Relaxed structures: P63/mmc Ti2GaC(0001) on Fm-3m LuS(100)

5 cells of Ti2GaC(0001) on 3 of LuS(100), with [1-100] along [001]; the film is strained by +4.5% and +0.6% in the plane and −1.2% along its normal. The learned potential PET-MAD placed the film on the substrate, for up to three pairs of terminations. DFT then relaxed up to 6 Å on each side of the interface, with the rest of the substrate held and the rest of the film rigid, and the same atoms of each slab alone.

The interface (10 C, 10 Ga, 15 Lu, 15 S and 20 Ti atoms), relaxed in r2SCAN+rVV10:
70
Lattice="3.7756 3.7756 0 -7.5511 3.7756 0 0 0 38.4" pbc="T T F"
S -1.885 1.886 7.093
S -5.661 5.662 7.093
S -1.885 5.662 7.093
Lu -3.773 3.772 7.413
Lu 0.002 3.773 7.413
Lu -3.773 7.548 7.413
Lu -1.887 1.887 9.916
Lu 1.888 1.888 9.916
Lu -1.887 5.663 9.916
S 0 0.001 9.977
S -3.776 3.776 9.977
S 0 3.776 9.977
Lu 0 0 12.612
S -1.888 1.888 12.612
S 1.888 1.888 12.612
Lu -3.776 3.776 12.612
Lu 0 3.776 12.612
S -1.888 5.663 12.612
S 0.013 0.016 15.195
S -3.772 3.792 15.194
S -0.026 3.76 15.201
Lu -1.917 1.868 15.445
Lu 1.893 1.916 15.441
Lu -1.876 5.673 15.444
Lu -3.799 3.799 17.77
Lu 0.023 3.802 17.789
Lu 3.767 3.771 17.775
S 1.875 1.892 18.183
S -1.892 5.671 18.203
S -1.918 1.891 18.375
Ti -3.933 2.225 20.429
Ti 2.097 3.754 20.428
Ti -0.945 2.969 20.517
Ti -6.159 4.511 20.456
Ti -3.19 5.317 20.451
C -0.403 1.228 21.561
C -2.688 3.513 21.555
C 0.338 4.25 21.586
C -4.934 5.783 21.566
C -1.908 6.531 21.562
Ti -2.178 1.734 22.699
Ti 0.852 2.501 22.698
Ti -4.425 4.004 22.689
Ti -1.416 4.769 22.694
Ti -3.683 7.042 22.691
Ga -3.915 2.267 24.853
Ga -0.894 3.022 24.853
Ga 2.126 3.778 24.853
Ga -6.18 4.533 24.853
Ga -3.159 5.288 24.853
Ti -2.169 1.75 26.99
Ti 0.851 2.505 26.99
Ti -4.435 4.016 26.99
Ti -1.414 4.771 26.99
Ti -3.679 7.036 26.99
C -0.407 1.246 28.116
C -2.672 3.511 28.116
C 0.348 4.266 28.116
C -4.937 5.777 28.116
C -1.917 6.532 28.116
Ti -3.932 2.252 29.25
Ti -0.911 3.007 29.25
Ti 2.109 3.762 29.25
Ti -6.197 4.517 29.25
Ti -3.176 5.272 29.25
Ga -2.181 1.733 31.348
Ga 0.839 2.488 31.348
Ga -4.447 3.998 31.348
Ga -1.426 4.754 31.348
Ga -3.692 7.019 31.348

The strained slab of P63/mmc Ti2GaC(0001) alone (10 C, 10 Ga and 20 Ti atoms), relaxed in r2SCAN+rVV10:
40
Lattice="3.7756 3.7756 0 -7.5511 3.7756 0 0 0 24" pbc="T T F"
Ti -3.941 2.244 6.549
Ti -0.921 2.999 6.549
Ti 2.1 3.755 6.549
Ti -6.207 4.51 6.549
Ti -3.186 5.265 6.549
C -0.414 1.242 7.621
C -2.679 3.507 7.621
C 0.341 4.263 7.621
C -4.944 5.773 7.621
C -1.924 6.528 7.621
Ti -2.173 1.745 8.781
Ti 0.847 2.5 8.781
Ti -4.439 4.011 8.781
Ti -1.418 4.766 8.781
Ti -3.684 7.031 8.781
Ga -3.922 2.267 10.931
Ga -0.901 3.022 10.931
Ga 2.119 3.777 10.931
Ga -6.187 4.533 10.931
Ga -3.167 5.288 10.931
Ti -2.176 1.75 13.068
Ti 0.844 2.505 13.068
Ti -4.442 4.016 13.068
Ti -1.421 4.771 13.068
Ti -3.687 7.036 13.068
C -0.414 1.246 14.194
C -2.679 3.511 14.194
C 0.341 4.266 14.194
C -4.945 5.777 14.194
C -1.924 6.532 14.194
Ti -3.939 2.252 15.328
Ti -0.918 3.007 15.328
Ti 2.102 3.762 15.328
Ti -6.204 4.517 15.328
Ti -3.184 5.272 15.328
Ga -2.189 1.733 17.426
Ga 0.832 2.488 17.426
Ga -4.454 3.998 17.426
Ga -1.434 4.753 17.426
Ga -3.699 7.019 17.426

The interface (10 C, 10 Ga, 15 Lu, 15 S and 20 Ti atoms), relaxed in r2SCAN+rVV10:
70
Lattice="3.7756 3.7756 0 -7.5511 3.7756 0 0 0 38.4" pbc="T T F"
S -1.885 1.886 6.774
S -5.661 5.662 6.774
S -1.885 5.662 6.774
Lu -3.773 3.772 7.094
Lu 0.002 3.773 7.094
Lu -3.773 7.548 7.094
Lu -1.887 1.887 9.597
Lu 1.888 1.888 9.597
Lu -1.887 5.663 9.597
S 0 0.001 9.658
S -3.776 3.776 9.658
S 0 3.776 9.658
Lu 0 0 12.293
S -1.888 1.888 12.293
S 1.888 1.888 12.293
Lu -3.776 3.776 12.293
Lu 0 3.776 12.293
S -1.888 5.663 12.293
S -0.021 0.012 15.027
Lu -1.901 1.903 15.007
Lu 1.869 1.898 14.994
S -3.785 3.798 15.005
S -0.013 3.789 15.008
Lu -1.897 5.687 14.999
S -1.953 1.936 17.588
S 1.839 1.871 17.584
S -1.867 5.727 17.566
Lu 3.651 3.776 18.218
Lu -3.722 3.878 18.398
Lu -0.041 3.781 18.456
Ga 0.405 1.406 20.741
Ga 1.734 3.967 20.736
Ga -3.458 6.035 20.741
Ga -4.285 2.238 20.767
Ga -1.846 3.627 20.768
Ti 0.267 3.006 22.945
Ti -5.002 4.491 22.869
Ti -2.703 2.212 22.983
Ti 3.313 3.75 22.99
Ti -1.972 5.258 22.99
C -0.96 1.732 24.112
C 2.045 2.471 24.066
C -6.246 3.251 24.08
C -3.248 3.991 24.075
C -0.214 4.753 24.112
Ti 0.807 1.229 25.201
Ti -4.494 2.749 25.205
Ti -1.478 3.494 25.218
Ti 1.545 4.234 25.213
Ti -3.751 5.749 25.193
Ga -2.747 2.217 27.378
Ga 0.273 2.972 27.378
Ga 3.294 3.727 27.378
Ga -5.013 4.483 27.378
Ga -1.992 5.238 27.378
Ti 0.788 1.224 29.519
Ti -4.498 2.734 29.519
Ti -1.478 3.489 29.519
Ti 1.543 4.244 29.519
Ti -3.743 5.755 29.519
C -0.973 1.728 30.656
C 2.048 2.484 30.656
C -6.259 3.239 30.656
C -3.238 3.994 30.656
C -0.218 4.749 30.656
Ti -2.732 2.233 31.736
Ti 0.288 2.989 31.736
Ti 3.309 3.744 31.736
Ti -4.998 4.499 31.736
Ti -1.977 5.254 31.736

The strained slab of P63/mmc Ti2GaC(0001) alone (10 C, 10 Ga and 20 Ti atoms), relaxed in r2SCAN+rVV10:
40
Lattice="3.7756 3.7756 0 -7.5511 3.7756 0 0 0 24" pbc="T T F"
Ga -4.027 3.264 6.52
Ga -1.351 3.38 6.52
Ga -3.908 5.934 6.523
Ga 0.77 1.288 6.558
Ga 1.539 4.292 6.559
Ti -2.007 5.278 8.591
Ti -2.739 2.247 8.668
Ti 0.275 3.018 8.664
Ti 3.282 3.784 8.663
Ti -5.036 4.546 8.668
C -0.991 1.768 9.817
C 2.031 2.522 9.816
C -6.279 3.268 9.776
C -3.254 4.035 9.782
C -0.244 4.785 9.777
Ti 0.769 1.259 10.917
Ti -4.522 2.769 10.889
Ti -1.503 3.543 10.902
Ti 1.519 4.285 10.919
Ti -3.749 5.79 10.903
Ga -2.767 2.253 13.079
Ga 0.254 3.008 13.079
Ga 3.274 3.763 13.079
Ga -5.032 4.519 13.079
Ga -2.012 5.274 13.079
Ti 0.768 1.26 15.219
Ti -4.518 2.77 15.219
Ti -1.497 3.525 15.219
Ti 1.523 4.28 15.219
Ti -3.763 5.791 15.219
C -0.992 1.764 16.356
C 2.028 2.52 16.356
C -6.278 3.275 16.356
C -3.258 4.03 16.356
C -0.237 4.785 16.356
Ti -2.752 2.269 17.436
Ti 0.269 3.025 17.436
Ti 3.289 3.78 17.436
Ti -5.017 4.535 17.436
Ti -1.997 5.29 17.436
